Relaxed point defects in NaZr5N7 (Cmcm)

Each is one defect in a periodic cell, named by the atoms that it adds and removes. Nearby atoms may have rearranged, and its site needn't be the most stable one. Unless it was free, the lattice is the bulk crystal's, which may come from another functional.

N in place of one Zr atom (N71Na10Zr49, charge +1), loosely relaxed in r2SCAN:
130
Lattice="-8.0423 -5.3624 0 8.0423 -5.3624 0 0 0 19.7958" pbc="T T T"
Zr 0.034 -10.647 0.021
Zr -1.595 -5.387 0.038
Zr 1.608 -5.379 0.046
N 0.007 -3.907 0.542
N -1.619 -9.326 0.616
N 1.635 -9.335 0.643
N 3.215 -3.983 0.623
N -3.137 -3.967 0.689
Zr -1.547 -2.459 1.346
Zr -3.223 -7.986 1.567
Zr 3.279 -7.915 1.572
Zr 1.604 -2.565 1.615
Zr 0.007 -7.76 1.663
N -1.725 -6.517 1.903
N 1.72 -6.505 1.91
N 4.911 -6.529 1.949
N -4.791 -6.436 1.982
N -0.009 -1.092 1.979
Zr -3.283 -5.214 3.069
Zr -6.452 -5.033 3.144
Zr 6.394 -5.115 3.156
Zr 3.026 -5.036 3.171
N 4.81 -3.778 3.228
N -4.758 -3.743 3.241
N -0.022 -9.039 3.255
N 1.773 -3.491 3.302
N -1.316 -3.898 3.408
N -0.659 -4.695 4.003
N -0.101 -5.488 4.652
Na -1.707 -7.795 4.873
Na 1.579 -7.725 4.877
N -6.402 -5.855 4.938
N -3.126 -5.91 4.912
Na 0.144 -2.298 4.93
Na 3.231 -2.307 4.896
N 6.404 -5.972 4.951
N 3.039 -5.922 4.98
Na -3.346 -2.29 4.982
N -0.021 -9.018 6.62
N -4.822 -3.689 6.646
N 4.815 -3.696 6.637
Zr -3.228 -5.073 6.697
Zr 3.194 -5.06 6.712
Zr 6.426 -5.07 6.688
Zr -6.446 -5.035 6.709
N -1.606 -3.694 6.653
N 1.564 -3.67 6.673
Zr -0.002 -4.912 7.019
N -4.82 -6.437 7.9
N -1.611 -6.437 7.897
N 1.576 -6.428 7.907
N 4.801 -6.444 7.901
N -0.013 -1.069 7.908
Zr -3.226 -7.897 8.295
Zr -0.016 -7.882 8.302
Zr 3.203 -7.889 8.305
Zr -1.643 -2.491 8.325
Zr 1.616 -2.476 8.335
N -0.016 -3.979 9.125
N -1.616 -9.288 9.259
N 1.595 -9.287 9.253
N -3.238 -3.924 9.262
N 3.217 -3.925 9.264
Zr -0.013 -10.711 9.882
Zr -1.642 -5.38 9.927
Zr 1.618 -5.378 9.93
Zr -4.837 -5.342 9.891
Zr 4.818 -5.339 9.887
N -3.227 -6.78 10.492
N -0.014 -6.786 10.512
N 3.203 -6.779 10.49
N -1.615 -1.44 10.475
N 1.59 -1.441 10.474
Zr -1.618 -8.193 11.48
Zr 1.595 -8.193 11.477
Zr -3.23 -2.827 11.463
Zr -0.011 -2.803 11.479
Zr 3.21 -2.824 11.465
N -1.609 -4.262 11.838
N 1.589 -4.26 11.839
N -0.009 -9.63 11.857
N -4.836 -4.266 11.854
N 4.815 -4.268 11.854
N -4.834 -7.013 13.108
N -1.616 -7.016 13.118
N 1.604 -7.016 13.117
N 4.819 -7.016 13.108
Zr -6.439 -5.642 13.088
Zr -3.225 -5.647 13.083
Zr -0.007 -5.649 13.073
Zr 3.212 -5.649 13.082
Zr 6.424 -5.648 13.072
N -0.007 -1.662 13.114
N 0.008 -4.819 14.841
N 6.441 -4.809 14.833
Na -3.215 -8.403 14.865
Na 0.009 -8.4 14.874
Na 3.223 -8.404 14.87
N -6.431 -4.816 14.852
N -3.212 -4.822 14.85
N 3.227 -4.827 14.853
Na -1.603 -3.047 14.89
Na 1.619 -3.044 14.875
N -4.817 -7.049 16.531
N -1.587 -7.05 16.561
N 1.624 -7.044 16.568
N 4.859 -7.034 16.562
Zr -6.417 -5.677 16.639
Zr -3.199 -5.692 16.63
Zr 0.009 -5.673 16.621
Zr 3.227 -5.677 16.636
Zr 6.451 -5.651 16.611
N 0.005 -1.65 16.561
N 0.012 -9.65 17.839
N -4.799 -4.285 17.826
N -1.595 -4.297 17.792
N 1.62 -4.294 17.797
N 4.845 -4.304 17.825
Zr -1.602 -8.202 18.238
Zr 1.628 -8.193 18.238
Zr -3.203 -2.868 18.187
Zr 0.032 -2.868 18.206
Zr 3.221 -2.843 18.196
N -3.226 -6.821 19.123
N 1.651 -1.412 19.124
N 0.015 -6.815 19.211
N 3.244 -6.829 19.156
N -1.588 -1.493 19.235
Zr -4.828 -5.417 19.773
Zr 4.809 -5.378 19.781

N in place of one Zr atom (N71Na10Zr49, charge -1), loosely relaxed in r2SCAN:
130
Lattice="-8.0423 -5.3624 0 8.0423 -5.3624 0 0 0 19.7958" pbc="T T T"
Zr 0.035 -10.647 0.017
Zr -1.594 -5.387 0.033
Zr 1.613 -5.38 0.04
N 0.012 -3.911 0.54
N -1.617 -9.324 0.606
N 1.638 -9.335 0.631
N 3.221 -3.983 0.612
N -3.133 -3.963 0.676
Zr -1.543 -2.458 1.342
Zr -3.222 -7.988 1.57
Zr 3.281 -7.92 1.574
Zr 1.607 -2.568 1.617
Zr 0.011 -7.763 1.666
N -1.72 -6.52 1.9
N 1.724 -6.506 1.906
N 4.914 -6.534 1.941
N -4.79 -6.442 1.974
N -0.006 -1.095 1.971
Zr -3.277 -5.223 3.091
N -0.018 -9.042 3.25
Zr 6.399 -5.127 3.169
Zr -6.449 -5.045 3.159
Zr 3.029 -5.044 3.19
N 4.815 -3.784 3.223
N -4.756 -3.75 3.236
N 1.779 -3.489 3.303
N -1.324 -3.903 3.399
N -0.659 -4.687 4.005
N -0.085 -5.46 4.657
Na -1.718 -7.811 4.928
N -6.407 -5.852 4.943
N -3.131 -5.917 4.916
Na 1.594 -7.764 4.953
N 6.405 -5.964 4.954
N 3.038 -5.924 4.982
Na 0.126 -2.3 5.008
Na 3.215 -2.316 4.965
Na -3.336 -2.289 5.066
N -0.022 -9.016 6.618
N -4.824 -3.686 6.644
N -1.613 -3.683 6.65
N 4.808 -3.692 6.633
Zr -3.225 -5.084 6.734
Zr 3.185 -5.073 6.744
Zr 6.421 -5.073 6.723
Zr -6.447 -5.043 6.744
N 1.563 -3.665 6.673
Zr -0.007 -4.926 7.057
N -4.827 -6.406 7.893
N -1.614 -6.399 7.892
N 1.572 -6.394 7.904
N 4.803 -6.415 7.892
N -0.015 -1.042 7.903
Zr -3.225 -7.934 8.324
Zr -0.019 -7.917 8.33
Zr 3.197 -7.926 8.336
Zr -1.656 -2.516 8.343
Zr 1.625 -2.505 8.354
N -0.019 -3.959 9.122
N -1.625 -9.266 9.235
N 1.595 -9.264 9.231
N -3.237 -3.903 9.244
N 3.211 -3.902 9.248
Zr -0.015 -10.708 9.882
Zr -1.651 -5.37 9.931
Zr 1.62 -5.369 9.933
Zr -4.842 -5.344 9.895
Zr 4.817 -5.342 9.892
N -3.224 -6.81 10.527
N -0.015 -6.813 10.539
N 3.197 -6.81 10.523
N -1.62 -1.464 10.508
N 1.592 -1.465 10.506
Zr -3.233 -2.792 11.444
Zr 3.209 -2.79 11.444
Zr -1.617 -8.159 11.461
Zr 1.588 -8.161 11.46
Zr -0.011 -2.773 11.457
N -1.611 -4.295 11.849
N -0.01 -9.665 11.865
N -4.84 -4.299 11.864
N 1.588 -4.295 11.852
N 4.817 -4.302 11.863
Zr -0.009 -5.645 13.042
Zr 3.211 -5.644 13.05
Zr 6.422 -5.642 13.04
N -4.835 -7.022 13.123
N -1.619 -7.024 13.132
N 1.602 -7.025 13.132
N 4.816 -7.026 13.123
Zr -6.441 -5.637 13.057
Zr -3.228 -5.642 13.051
N -0.009 -1.67 13.125
Na -3.217 -8.399 14.8
Na 0.005 -8.394 14.813
Na 3.219 -8.401 14.807
N -6.433 -4.813 14.845
N -3.212 -4.817 14.843
N 0.007 -4.815 14.834
N 3.226 -4.822 14.845
N 6.439 -4.807 14.826
Na -1.603 -3.036 14.818
Na 1.619 -3.037 14.816
N -4.814 -7.044 16.526
N -1.583 -7.045 16.557
N 1.625 -7.039 16.564
N 4.862 -7.03 16.557
Zr -6.415 -5.666 16.618
Zr -3.196 -5.682 16.607
Zr 0.012 -5.661 16.599
Zr 3.229 -5.668 16.614
Zr 6.454 -5.643 16.591
N 0.009 -1.648 16.558
N 0.014 -9.643 17.837
N -4.797 -4.28 17.822
N -1.591 -4.293 17.79
N 1.623 -4.288 17.794
N 4.848 -4.299 17.821
Zr -1.601 -8.197 18.226
Zr 1.633 -8.188 18.226
Zr -3.2 -2.864 18.175
Zr 0.035 -2.863 18.196
Zr 3.226 -2.836 18.185
N -3.223 -6.819 19.125
N 1.654 -1.41 19.124
N 0.018 -6.814 19.212
N 3.247 -6.828 19.155
N -1.585 -1.493 19.232
Zr -4.824 -5.418 19.77
Zr 4.813 -5.378 19.774

N in place of one Zr atom (N71Na10Zr49, charge -3), loosely relaxed in r2SCAN:
130
Lattice="-8.0423 -5.3624 0 8.0423 -5.3624 0 0 0 19.7958" pbc="T T T"
Zr 0.031 -10.665 0.008
Zr -1.569 -5.387 0.041
Zr 1.613 -5.382 0.046
N -1.59 -9.289 0.638
N 3.227 -3.952 0.635
N 0.002 -3.873 0.561
N 1.624 -9.309 0.654
N -3.155 -3.944 0.703
Zr -1.534 -2.493 1.322
Zr -3.227 -8.017 1.544
Zr 3.283 -7.942 1.565
Zr 0.004 -7.792 1.646
Zr 1.607 -2.612 1.573
N -1.717 -6.49 1.897
N 1.726 -6.491 1.901
N 4.904 -6.498 1.949
N -4.797 -6.409 1.996
N -0.01 -1.06 1.979
Zr -3.299 -5.242 3.043
Zr -6.452 -5.062 3.12
Zr 6.402 -5.125 3.132
Zr 3.036 -5.041 3.162
N 4.818 -3.77 3.23
N -4.761 -3.734 3.247
N -0.013 -9.025 3.264
N 1.774 -3.497 3.296
N -1.321 -3.892 3.428
N -0.67 -4.69 4.023
N -0.111 -5.484 4.671
Na -1.707 -7.802 4.874
Na 1.591 -7.765 4.874
N 6.403 -5.967 4.944
N -6.405 -5.851 4.938
N -3.131 -5.913 4.91
Na 0.142 -2.295 4.941
Na 3.225 -2.316 4.899
N 3.035 -5.925 4.979
Na -3.345 -2.298 4.993
N -0.024 -9.019 6.618
N -4.823 -3.689 6.644
N 4.808 -3.696 6.634
Zr -3.227 -5.097 6.71
Zr 3.185 -5.082 6.728
Zr 6.42 -5.084 6.7
Zr -6.446 -5.049 6.725
N -1.611 -3.687 6.652
N 1.559 -3.667 6.67
Zr -0.008 -4.931 7.043
N -4.827 -6.41 7.896
N -1.614 -6.404 7.892
N 1.571 -6.395 7.905
N 4.802 -6.418 7.895
N -0.016 -1.046 7.905
Zr -3.224 -7.938 8.318
Zr -0.017 -7.922 8.326
Zr 3.196 -7.929 8.33
Zr -1.655 -2.52 8.338
Zr 1.623 -2.506 8.348
N -0.019 -3.963 9.12
N -1.624 -9.265 9.239
N 1.596 -9.265 9.234
N 3.209 -3.902 9.25
N -3.238 -3.901 9.25
Zr -0.015 -10.71 9.882
Zr -1.653 -5.371 9.93
Zr 1.622 -5.37 9.934
Zr -4.842 -5.343 9.895
Zr 4.818 -5.341 9.892
N -3.224 -6.812 10.521
N -0.016 -6.813 10.534
N 3.199 -6.811 10.52
N -1.62 -1.465 10.503
N 1.592 -1.468 10.501
Zr -3.232 -2.79 11.449
Zr 3.208 -2.787 11.449
Zr -1.617 -8.157 11.465
Zr 1.589 -8.157 11.465
Zr -0.013 -2.769 11.462
N -1.611 -4.293 11.846
N 1.587 -4.291 11.85
N -0.01 -9.662 11.863
N -4.841 -4.295 11.862
N 4.817 -4.299 11.861
N -4.836 -7.019 13.121
N -1.619 -7.021 13.13
N 1.601 -7.022 13.13
N 4.816 -7.021 13.121
Zr -6.44 -5.629 13.076
Zr -3.228 -5.634 13.068
Zr -0.009 -5.637 13.059
Zr 3.21 -5.636 13.066
Zr 6.423 -5.634 13.059
N -0.009 -1.667 13.123
N -3.212 -4.819 14.846
N 0.008 -4.818 14.839
N 3.229 -4.824 14.849
N 6.443 -4.803 14.831
Na -3.214 -8.393 14.863
Na 0.012 -8.391 14.874
Na 3.222 -8.397 14.867
N -6.43 -4.813 14.851
Na -1.604 -3.036 14.888
Na 1.617 -3.035 14.876
N -1.588 -7.053 16.55
N -4.818 -7.047 16.523
N 4.868 -7.037 16.549
N 0.009 -1.655 16.55
N 1.627 -7.046 16.555
Zr -3.196 -5.676 16.64
Zr 0.01 -5.666 16.629
Zr 3.232 -5.668 16.643
Zr 6.459 -5.626 16.625
Zr -6.419 -5.65 16.656
N 0.011 -9.686 17.819
N -4.786 -4.316 17.822
N -1.589 -4.316 17.78
N 1.624 -4.31 17.787
N 4.845 -4.332 17.815
Zr 0.039 -2.85 18.202
Zr -3.212 -2.834 18.196
Zr 3.238 -2.818 18.199
Zr -1.586 -8.162 18.26
Zr 1.625 -8.14 18.268
N -3.232 -6.835 19.107
N 3.257 -6.847 19.124
N 1.649 -1.427 19.114
N 0.012 -6.839 19.17
N -1.574 -1.509 19.219
Zr -4.808 -5.414 19.756
Zr 4.799 -5.389 19.781

N in place of one Zr atom (N71Na10Zr49, charge -5), loosely relaxed in r2SCAN:
130
Lattice="-8.0423 -5.3624 0 8.0423 -5.3624 0 0 0 19.7958" pbc="T T T"
Zr -1.688 -5.388 0.007
Zr 4.981 -5.395 0
Zr -4.956 -5.279 0.052
N -1.733 -9.149 0.642
N 1.74 -9.034 0.647
N 0.021 -3.86 0.628
N 3.19 -3.884 0.613
N -3.277 -3.975 0.654
Zr 0.004 -8.027 1.425
Zr -3.226 -7.9 1.549
Zr 3.209 -7.862 1.593
Zr -1.566 -2.494 1.575
Zr 1.562 -2.562 1.717
N -4.908 -6.409 1.964
N -1.625 -6.421 1.962
N 1.613 -6.398 1.988
N 4.875 -6.385 1.987
N -0.004 -1.231 2.245
Zr -0.021 -5.149 3.145
Zr 6.432 -5.054 3.144
Zr -3.233 -5.04 3.143
N -0.002 -9.07 3.188
Zr -6.443 -5.065 3.17
Zr 3.223 -5.067 3.187
N -1.61 -3.73 3.224
N -4.824 -3.672 3.273
N 1.59 -3.737 3.317
N 4.795 -3.674 3.254
Na -1.636 -7.706 4.92
Na 1.611 -7.703 4.928
N -3.227 -5.906 4.939
Na -3.212 -2.332 4.941
Na -0.019 -2.318 4.859
N -6.43 -5.898 4.967
N -0.016 -5.943 4.956
N 3.218 -5.923 4.968
N 6.414 -5.882 4.952
Na 3.215 -2.328 4.975
N -0.006 -9.056 6.658
Zr -6.439 -5.081 6.747
Zr -3.223 -5.091 6.723
Zr -0.005 -5.088 6.727
Zr 3.215 -5.09 6.747
Zr 6.429 -5.081 6.738
N -4.828 -3.698 6.663
N -1.614 -3.7 6.652
N 1.605 -3.705 6.663
N 4.815 -3.696 6.663
N -4.831 -6.43 7.92
N -1.614 -6.426 7.922
N 1.603 -6.427 7.924
N 4.821 -6.428 7.923
N -0.005 -1.067 7.924
Zr -3.22 -7.931 8.339
Zr -0.003 -7.929 8.334
Zr 3.214 -7.934 8.337
Zr -1.613 -2.573 8.331
Zr 1.603 -2.573 8.333
N -1.613 -9.274 9.257
N 1.604 -9.275 9.253
N -3.22 -3.912 9.258
N -0.006 -3.911 9.257
N 3.213 -3.913 9.259
Zr -4.826 -5.365 9.894
Zr -1.613 -5.367 9.899
Zr 1.603 -5.367 9.901
Zr 4.821 -5.367 9.898
Zr 8.036 -5.363 9.892
N -3.22 -6.821 10.535
N -0.004 -6.821 10.54
N 3.212 -6.82 10.535
N -1.613 -1.457 10.538
N 1.605 -1.454 10.546
Zr -1.611 -8.156 11.465
Zr 1.602 -8.155 11.466
Zr -3.224 -2.8 11.457
Zr -0.006 -2.808 11.459
Zr 3.216 -2.799 11.458
N -0.004 -9.67 11.86
N -4.828 -4.305 11.87
N -1.614 -4.303 11.879
N 1.605 -4.302 11.873
N 4.823 -4.302 11.874
Zr -6.44 -5.661 13.012
Zr 6.431 -5.653 13.043
N -4.823 -7.036 13.138
N -1.617 -7.027 13.143
N 1.609 -7.024 13.138
N 4.819 -7.035 13.132
Zr -3.224 -5.638 13.081
Zr -0.004 -5.642 13.08
Zr 3.215 -5.634 13.067
N -0.002 -1.68 13.136
Na -3.204 -8.398 14.823
Na 3.214 -8.388 14.826
N -6.431 -4.8 14.775
N 3.215 -4.811 14.847
N 6.423 -4.835 14.821
N -3.235 -4.833 14.874
N -0.008 -4.804 14.854
Na -1.629 -3.036 14.879
Na 1.604 -3.035 14.913
Na -0.017 -8.394 14.976
N 4.805 -7.054 16.517
N 1.591 -7.019 16.545
N -4.866 -7.022 16.592
N -1.62 -7 16.561
Zr 3.189 -5.698 16.635
Zr -6.467 -5.578 16.565
Zr 6.415 -5.645 16.626
N 0.001 -1.621 16.629
Zr -3.217 -5.675 16.679
Zr 0 -5.62 16.67
N 0.001 -9.5 17.554
N -4.917 -4.323 17.83
N -1.615 -4.27 17.826
N 1.626 -4.332 17.803
N 4.884 -4.316 17.792
Zr -1.554 -8.227 18.225
Zr 1.545 -8.221 18.234
Zr 3.297 -2.904 18.197
Zr -3.266 -2.819 18.212
Zr -0.082 -2.721 18.346
N -3.19 -6.769 19.144
N 3.226 -6.741 19.144
N 1.807 -1.631 19.053
N -0.009 -6.8 19.154
N -1.828 -1.6 19.17
N 0.91 -0.845 19.492
Zr 1.665 -5.335 19.777

N in place of one Zr atom (N71Na10Zr49, charge -7), loosely relaxed in r2SCAN:
130
Lattice="-8.0423 -5.3624 0 8.0423 -5.3624 0 0 0 19.7958" pbc="T T T"
Zr -1.702 -5.362 0.001
Zr 4.975 -5.369 0.002
Zr -5.034 -5.331 0.013
N -1.724 -9.143 0.635
N 1.725 -9.043 0.628
N -3.297 -3.982 0.645
N 0.002 -3.909 0.621
N 3.25 -3.977 0.665
Zr 0.01 -8.015 1.425
Zr -3.214 -7.904 1.548
Zr 1.577 -2.451 1.482
Zr 3.223 -7.88 1.573
Zr -1.539 -2.434 1.597
N -4.888 -6.411 1.966
N -1.627 -6.424 1.952
N 1.605 -6.411 1.976
N 4.877 -6.396 2.003
N -0.084 -1.221 2.427
Zr -0.001 -5.074 3.102
Zr -3.233 -5.037 3.113
Zr 3.192 -5.002 3.121
N -0.004 -9.062 3.204
Zr -6.473 -5.082 3.171
Zr 6.438 -5.074 3.164
N -1.63 -3.727 3.224
N 1.574 -3.691 3.226
N -4.835 -3.679 3.264
N 4.799 -3.651 3.264
Na -0.029 -2.279 4.737
Na -1.635 -7.681 4.848
Na 1.598 -7.676 4.846
N -3.239 -5.898 4.932
N -0.019 -5.908 4.932
N 3.191 -5.885 4.932
Na -3.237 -2.314 4.894
Na 3.191 -2.323 4.889
N -6.426 -5.877 4.993
N 6.374 -5.864 5.003
N -0.007 -9.032 6.668
Zr -3.231 -5.086 6.704
Zr -0.011 -5.077 6.694
Zr 3.21 -5.083 6.707
N -4.828 -3.68 6.666
N -1.625 -3.692 6.654
N 1.602 -3.691 6.659
N 4.804 -3.675 6.671
Zr -6.445 -5.06 6.755
Zr 6.422 -5.059 6.759
N -4.836 -6.413 7.93
N -1.619 -6.413 7.924
N 1.6 -6.414 7.924
N 4.816 -6.415 7.931
N -0.008 -1.05 7.94
Zr -3.227 -7.914 8.337
Zr -0.008 -7.905 8.335
Zr 3.212 -7.915 8.335
Zr -1.613 -2.562 8.323
Zr 1.598 -2.561 8.325
N -1.618 -9.258 9.263
N 1.602 -9.26 9.259
N -3.224 -3.895 9.265
N -0.009 -3.895 9.262
N 3.207 -3.895 9.268
Zr -0.009 -10.714 9.901
Zr -4.83 -5.35 9.9
Zr 1.601 -5.351 9.898
Zr 4.815 -5.35 9.901
Zr -1.617 -5.35 9.898
N -3.223 -6.803 10.538
N -0.007 -6.805 10.538
N 3.209 -6.804 10.538
N -1.617 -1.441 10.541
N 1.602 -1.44 10.544
Zr -1.614 -8.142 11.473
Zr 1.598 -8.142 11.472
Zr -3.225 -2.786 11.463
Zr -0.009 -2.793 11.466
Zr 3.21 -2.788 11.461
N -0.006 -9.651 11.869
N -4.834 -4.287 11.874
N -1.614 -4.289 11.875
N 1.601 -4.288 11.875
N 4.821 -4.287 11.875
Zr -6.44 -5.642 13.05
N -4.827 -7.02 13.128
N -1.616 -7.013 13.143
N 1.605 -7.015 13.142
N 4.817 -7.022 13.132
Zr -3.223 -5.62 13.082
Zr -0.004 -5.626 13.101
Zr 3.215 -5.624 13.079
Zr 6.43 -5.637 13.058
N -0.004 -1.667 13.137
N -6.415 -4.839 14.825
N 6.426 -4.833 14.827
Na -3.209 -8.395 14.881
Na 3.215 -8.394 14.884
N -3.212 -4.802 14.85
N 0.006 -4.789 14.863
N 3.225 -4.819 14.852
Na -1.614 -3.024 14.948
Na 1.629 -3.035 14.931
Na 0.005 -8.415 15.059
N -4.768 -7.058 16.464
N 4.819 -7.06 16.519
N -1.584 -6.997 16.548
N 1.603 -7.017 16.537
Zr -6.413 -5.662 16.63
N 0.003 -1.634 16.633
Zr -3.198 -5.693 16.654
Zr 3.208 -5.703 16.659
Zr 0.016 -5.606 16.695
Zr 6.438 -5.644 16.652
N -0.003 -9.489 17.53
N -4.914 -4.342 17.807
N -1.613 -4.274 17.833
N 1.644 -4.345 17.801
N 4.912 -4.336 17.791
Zr -1.549 -8.23 18.225
Zr 1.541 -8.242 18.221
Zr 3.279 -2.864 18.18
Zr -3.24 -2.831 18.229
Zr -0.031 -2.662 18.418
N 1.889 -1.706 19.014
N -3.203 -6.774 19.114
N -0.002 -6.804 19.14
N 3.23 -6.752 19.134
N -1.822 -1.6 19.174
N 0.912 -1.003 19.727
Zr 1.671 -5.353 19.778

N in place of one Zr atom (N71Na10Zr49, charge -2, atomic moments summing to 0.7 μB), loosely relaxed in r2SCAN:
130
Lattice="-8.0423 -5.3624 0 8.0423 -5.3624 0 0 0 19.7958" pbc="T T T"
Zr 0.035 -10.656 0.014
Zr -1.577 -5.389 0.041
Zr 1.613 -5.38 0.046
N -1.601 -9.304 0.627
N 1.63 -9.319 0.646
N 3.226 -3.967 0.627
N 0.005 -3.889 0.555
N -3.142 -3.955 0.693
Zr -1.537 -2.473 1.335
Zr -3.223 -8.005 1.559
Zr 3.286 -7.934 1.571
Zr 1.61 -2.592 1.597
Zr 0.008 -7.779 1.657
N -1.718 -6.506 1.901
N 1.727 -6.5 1.903
N 4.911 -6.516 1.949
N -4.793 -6.425 1.988
N -0.005 -1.078 1.979
Zr -3.288 -5.233 3.068
Zr -6.449 -5.053 3.141
Zr 6.403 -5.128 3.152
Zr 3.034 -5.045 3.178
N 4.818 -3.78 3.229
N -4.757 -3.742 3.245
N -0.015 -9.035 3.259
N 1.778 -3.495 3.302
N -1.314 -3.902 3.413
N -0.663 -4.697 4.016
N -0.104 -5.486 4.668
Na -1.713 -7.804 4.892
Na 1.592 -7.767 4.918
N 6.405 -5.968 4.949
N -6.405 -5.851 4.941
N -3.132 -5.914 4.913
Na 3.224 -2.316 4.934
N 3.038 -5.927 4.981
Na -3.34 -2.296 5.03
Na 0.141 -2.3 4.972
N -0.024 -9.018 6.616
N -4.825 -3.688 6.642
N -1.613 -3.686 6.649
N 4.806 -3.695 6.631
Zr -3.228 -5.091 6.72
Zr 3.184 -5.079 6.735
Zr 6.419 -5.078 6.709
Zr -6.448 -5.047 6.733
N 1.561 -3.667 6.668
Zr -0.009 -4.929 7.048
N -4.829 -6.408 7.893
N -1.615 -6.401 7.891
N 1.57 -6.394 7.903
N 4.801 -6.417 7.893
N -0.016 -1.044 7.903
Zr -3.225 -7.936 8.317
Zr -0.02 -7.921 8.325
Zr 3.194 -7.928 8.33
Zr -1.656 -2.519 8.337
Zr 1.623 -2.506 8.347
N -0.02 -3.961 9.118
N -1.627 -9.265 9.234
N 1.594 -9.264 9.23
N -3.239 -3.901 9.245
N 3.209 -3.901 9.246
Zr -0.017 -10.709 9.879
Zr -1.653 -5.37 9.927
Zr 1.62 -5.37 9.931
Zr -4.844 -5.343 9.893
Zr 4.816 -5.34 9.89
N -3.225 -6.81 10.522
N -0.017 -6.813 10.534
N 3.196 -6.81 10.519
N -1.622 -1.464 10.502
N 1.591 -1.466 10.5
Zr -3.234 -2.789 11.444
Zr 3.207 -2.786 11.444
Zr -1.618 -8.157 11.461
Zr 1.587 -8.158 11.461
Zr -0.014 -2.77 11.457
N -1.612 -4.293 11.844
N 1.586 -4.293 11.847
N -0.012 -9.663 11.862
N -4.842 -4.296 11.861
N 4.815 -4.299 11.86
Zr 6.421 -5.637 13.049
N -4.836 -7.02 13.12
N -1.62 -7.021 13.129
N 1.6 -7.023 13.129
N 4.813 -7.022 13.121
Zr -6.442 -5.633 13.064
Zr -3.229 -5.636 13.058
Zr -0.01 -5.639 13.05
Zr 3.209 -5.638 13.057
N -0.011 -1.668 13.122
Na -3.218 -8.394 14.819
Na 0.006 -8.389 14.846
Na 3.22 -8.399 14.826
N -6.433 -4.812 14.847
N -3.212 -4.818 14.844
N 0.007 -4.817 14.838
N 3.226 -4.823 14.847
N 6.44 -4.804 14.828
Na -1.604 -3.034 14.86
Na 1.615 -3.035 14.857
N -4.817 -7.044 16.525
N -1.586 -7.048 16.555
N 1.627 -7.042 16.561
N 4.866 -7.032 16.555
Zr -6.416 -5.654 16.638
Zr -3.196 -5.679 16.624
Zr 0.011 -5.663 16.617
Zr 3.232 -5.667 16.63
Zr 6.457 -5.631 16.61
N 0.01 -1.649 16.556
N 0.014 -9.664 17.83
N -4.79 -4.299 17.823
N -1.59 -4.303 17.789
N 1.625 -4.3 17.794
N 4.848 -4.316 17.822
Zr -1.592 -8.177 18.247
Zr 1.631 -8.164 18.25
Zr 0.04 -2.855 18.201
Zr -3.207 -2.848 18.188
Zr 3.234 -2.824 18.195
N -3.229 -6.828 19.117
N 3.254 -6.838 19.141
N 1.651 -1.418 19.121
N 0.017 -6.83 19.19
N -1.576 -1.503 19.228
Zr -4.814 -5.416 19.766
Zr 4.81 -5.386 19.78
